Relaxed surfaces of BiAlB2O6 (C2)

Miller indices refer to the conventional cell with roughly a = 7.6 Å, b = 5.6 Å, c = 7.1 Å, beta = 103.1°. A slab's termination, or an adsorbate's site, needn't be the most stable one. Unless it was free, the lattice is the bulk crystal's, which may come from another functional.

A (001) slab (6 Al, 12 B, 6 Bi and 36 O atoms), relaxed in r2SCAN:
60
Lattice="5.4211 0 0 0 7.5176 0 0 0 34.3196" pbc="T T F"
Bi 0.487 7.076 8.091
O 4.103 6 8.516
O 1.677 1.279 8.824
O 1.828 5.522 9.084
O 4.858 1.158 9.287
B 0.638 1.95 9.397
B 3.084 6.16 9.389
O 0.555 3.151 9.987
O 3.058 6.88 10.518
Al 1.222 4.626 10.58
Al 3.892 0.842 10.748
O 0.235 5.856 11.293
O 2.951 2.108 11.385
O 2.456 4.355 11.838
O 5.161 0.559 11.96
B 3.239 3.224 12.065
B 0.473 6.897 12.117
O 4.203 3.35 13.034
O 1.323 6.937 13.188
Bi 0.186 1.942 13.811
Bi 2.903 5.7 13.803
O 4.128 0.646 14.57
O 1.562 4.288 14.633
B 3.369 0.58 15.709
B 0.695 4.313 15.696
O 5.254 3.208 15.75
O 2.584 6.942 15.782
O 0.551 5.265 16.628
O 3.262 1.498 16.681
Al 4.236 2.839 17.159
Al 1.526 6.582 17.161
O 0.551 0.406 17.638
O 3.262 4.157 17.692
O 5.294 2.479 18.538
B 0.659 1.324 18.611
B 3.405 5.109 18.624
O 2.543 6.214 18.569
O 1.417 1.258 19.749
O 4.272 5.133 19.686
Bi 0.193 3.722 20.516
Bi 2.897 7.479 20.508
O 4.034 2.484 21.132
O 1.492 6.072 21.285
B 3.184 2.525 22.203
B 0.529 6.198 22.254
O 2.45 1.345 22.359
O 5.166 5.067 22.482
O 0.24 7.313 22.934
O 2.945 3.565 23.027
Al 1.181 1.062 23.571
Al 3.933 4.796 23.739
O 0.347 2.541 23.802
O 3.266 6.271 24.333
B 0.374 3.261 24.93
B 3.348 7.471 24.922
O 2.147 0.745 25.033
O 4.538 3.9 25.236
O 4.388 0.625 25.496
O 1.392 3.422 25.804
Bi 3.198 2.345 26.229
